Relaxed structures: Cd0.25Zn0.75O/Mg0.3125Cd0.25Zn0.4375O on Cd0.25Zn0.75O(0001)

Each layer is strained to the substrate's lattice, and an alloy is one quasirandom cell.

Bulk Mg0.3125Cd0.25Zn0.4375O, strained in its (0001) plane (4 Cd, 5 Mg, 16 O and 7 Zn atoms), relaxed in r2SCAN+rVV10:
32
Lattice="6.64 0 0 -3.32 5.7504 0 0 0 10.6739" pbc="T T T"
O 1.67 1.09 0.561
O 0.131 3.802 0.56
O 4.993 0.938 0.661
O 3.224 3.801 0.81
Mg 0.012 1.946 1.177
Zn 3.333 1.895 1.258
Cd -1.596 4.829 1.364
Zn 1.634 4.797 1.357
O 0 2.097 3.125
O 3.309 2.031 3.219
O 1.642 4.655 3.357
O -1.67 4.666 3.552
Cd 5.014 0.976 3.99
Mg 0.001 3.814 4.022
Mg 3.294 3.8 4.003
Cd 1.613 1.011 4.066
O 0.015 3.795 6.012
O 3.291 3.81 6.027
O 1.632 0.961 6.25
O 4.991 0.957 6.185
Zn -1.654 4.739 6.631
Mg 1.638 4.775 6.646
Zn 3.326 1.919 6.707
Zn -0.024 1.946 6.777
O -1.532 4.839 8.611
O 1.555 4.861 8.588
O 3.344 1.787 8.665
O -0.036 1.903 8.763
Zn 1.667 0.961 9.246
Mg 4.957 0.917 9.33
Zn 0.036 3.84 9.271
Cd 3.312 3.845 9.32

A superlattice of the two layers (13 Cd, 8 Mg, 48 O and 27 Zn atoms), relaxed in r2SCAN:
96
Lattice="6.64 0 0 -3.32 5.7504 0 0 0 32.0734" pbc="T T T"
O 3.311 3.791 0.637
O 0.036 3.958 0.574
O 1.804 0.899 0.784
O 4.866 0.898 0.786
Zn -1.658 4.752 1.241
Zn 1.685 4.764 1.313
Cd 0.018 1.949 1.384
Zn 3.327 1.935 1.421
O -1.741 4.829 3.221
O 1.765 4.817 3.29
O 3.319 1.888 3.427
O 0.03 1.799 3.535
Zn 3.354 3.833 3.909
Zn 1.672 0.883 4.022
Zn 4.99 0.92 3.976
Cd -0.017 3.874 4.132
O 5.103 0.976 5.941
O 3.489 3.895 5.864
O 1.558 0.841 6.027
O -0.09 3.743 6.313
Cd 3.321 1.91 6.694
Zn 0.009 1.84 6.752
Zn -1.679 4.778 6.787
Cd 1.754 4.76 6.811
O -0.017 1.884 8.781
O -1.71 4.774 8.779
O 3.299 1.924 8.887
O 1.656 4.771 8.99
Zn 1.648 0.933 9.393
Zn 4.955 0.965 9.42
Zn -0.05 3.814 9.387
Zn 3.324 3.813 9.499
O 1.755 0.899 11.354
O 4.839 0.921 11.369
O -0.047 3.955 11.374
O 3.304 3.814 11.471
Zn -1.701 4.81 12.022
Zn 1.64 4.809 11.957
Cd -0.018 1.901 12.091
Zn 3.295 1.902 12.061
O 1.761 4.908 13.928
O -1.819 4.898 13.992
O 3.309 1.913 14.062
O -0.04 1.813 14.268
Zn 3.269 3.843 14.608
Zn 1.669 0.975 14.715
Cd -0.009 3.938 14.688
Zn 4.922 0.937 14.759
O 3.168 3.79 16.573
O 1.657 1.071 16.68
O 4.966 0.939 16.76
O 0.09 3.812 16.847
Mg -0.004 1.926 17.268
Zn 3.311 1.945 17.272
Cd -1.74 4.789 17.427
Zn 1.673 4.784 17.411
O 0.008 2.06 19.21
O 3.327 2.118 19.227
O 1.689 4.657 19.408
O -1.656 4.669 19.61
Cd 4.98 0.985 20.022
Mg 0.028 3.808 20.026
Cd 1.673 1.024 20.086
Mg 3.319 3.835 20.109
O 0.037 3.803 22.023
O 3.304 3.822 22.099
O 4.997 0.957 22.214
O 1.651 0.967 22.269
Zn 3.338 1.917 22.747
Zn -1.623 4.75 22.659
Mg 1.641 4.783 22.683
Zn -0.011 1.951 22.784
O -1.512 4.85 24.634
O 1.553 4.879 24.613
O 3.353 1.788 24.696
O -0.025 1.911 24.767
Mg 4.974 0.934 25.34
Zn 1.67 0.97 25.268
Zn 0.046 3.84 25.299
Cd 3.319 3.858 25.301
O 5.009 0.965 27.336
O 1.665 1.099 27.257
O 0.14 3.801 27.256
O 3.223 3.812 27.456
Zn 3.339 1.913 27.92
Mg 0.02 1.958 27.889
Cd -1.601 4.824 28.028
Zn 1.65 4.821 28.012
O -0.005 2.118 29.843
O 3.324 2.078 29.874
O 1.66 4.68 29.999
O -1.674 4.668 30.212
Cd 1.647 1.017 30.69
Cd 4.989 0.985 30.674
Mg 3.29 3.828 30.687
Mg 0.021 3.869 30.679

A superlattice of the two layers (13 Cd, 8 Mg, 48 O and 27 Zn atoms), relaxed in r2SCAN:
96
Lattice="6.64 0 0 -3.32 5.7504 0 0 0 32.0734" pbc="T T T"
O -1.755 4.825 0.542
O 0.012 1.8 0.636
O 1.745 4.804 0.618
O 3.307 1.89 0.733
Zn 5.001 0.928 1.222
Zn 3.338 3.832 1.224
Zn 1.633 0.905 1.261
Cd -0.036 3.823 1.405
O 5.14 1.028 3.182
O 3.493 3.908 3.171
O 1.544 0.877 3.274
O -0.08 3.77 3.588
Cd 3.33 1.906 3.945
Zn -1.67 4.815 4.047
Zn 0.022 1.873 4.054
Cd 1.756 4.813 4.059
O -1.695 4.798 6.037
O -0.006 1.901 6.067
O 3.323 1.938 6.142
O 1.678 4.794 6.24
Zn 1.671 0.953 6.648
Zn -0.03 3.843 6.63
Zn 4.963 0.976 6.709
Zn 3.339 3.828 6.752
O 1.793 0.909 8.601
O -0.013 3.978 8.607
O 4.862 0.929 8.663
O 3.328 3.82 8.729
Zn 1.663 4.807 9.235
Cd 0.026 1.93 9.31
Zn 3.311 1.914 9.343
Zn -1.665 4.818 9.256
O -1.757 4.893 11.212
O 1.774 4.873 11.214
O 3.308 1.913 11.359
O 0.028 1.834 11.475
Zn 4.985 0.956 11.926
Zn 3.339 3.865 11.855
Zn 1.668 0.933 12.012
Cd 0 3.925 12.029
O 3.461 3.93 13.817
O 5.094 0.98 13.891
O 1.561 0.855 14.004
O -0.082 3.816 14.2
Zn 0.006 1.908 14.605
Cd 3.323 1.941 14.638
Zn -1.689 4.778 14.751
Cd 1.75 4.785 14.825
O 0 2.057 16.574
O -1.704 4.643 16.748
O 3.298 2.082 16.809
O 1.659 4.651 17.019
Mg -0.046 3.806 17.4
Cd 1.611 0.937 17.47
Cd 5.012 1.007 17.503
Mg 3.338 3.841 17.548
O -0.038 3.8 19.408
O 3.314 3.839 19.529
O 1.625 0.971 19.661
O 4.977 0.957 19.682
Zn -1.643 4.768 20.121
Mg 1.605 4.763 20.053
Zn 3.309 1.927 20.155
Zn -0.03 1.957 20.206
O 1.525 4.854 21.994
O 3.325 1.789 22.108
O -1.537 4.847 22.08
O -0.043 1.904 22.187
Mg 4.948 0.914 22.722
Zn 1.651 0.97 22.694
Zn 0.029 3.833 22.717
Cd 3.284 3.855 22.733
O 4.993 0.934 24.726
O 1.658 1.086 24.674
O 0.132 3.784 24.668
O 3.218 3.803 24.893
Mg 0.001 1.935 25.277
Zn 3.338 1.894 25.324
Zn 1.631 4.802 25.439
Cd -1.598 4.816 25.451
O -0.02 2.092 27.221
O 3.32 2.043 27.278
O 1.635 4.657 27.432
O -1.668 4.654 27.637
Cd 1.628 1.011 28.099
Cd 4.993 0.972 28.091
Mg 0.006 3.812 28.107
Mg 3.287 3.805 28.062
O 0.029 3.801 30.093
O 3.281 3.79 30.063
O 4.967 0.935 30.281
O 1.67 0.952 30.277
Zn -1.674 4.732 30.648
Mg 1.667 4.753 30.744
Zn -0.003 1.917 30.766
Zn 3.32 1.928 30.812
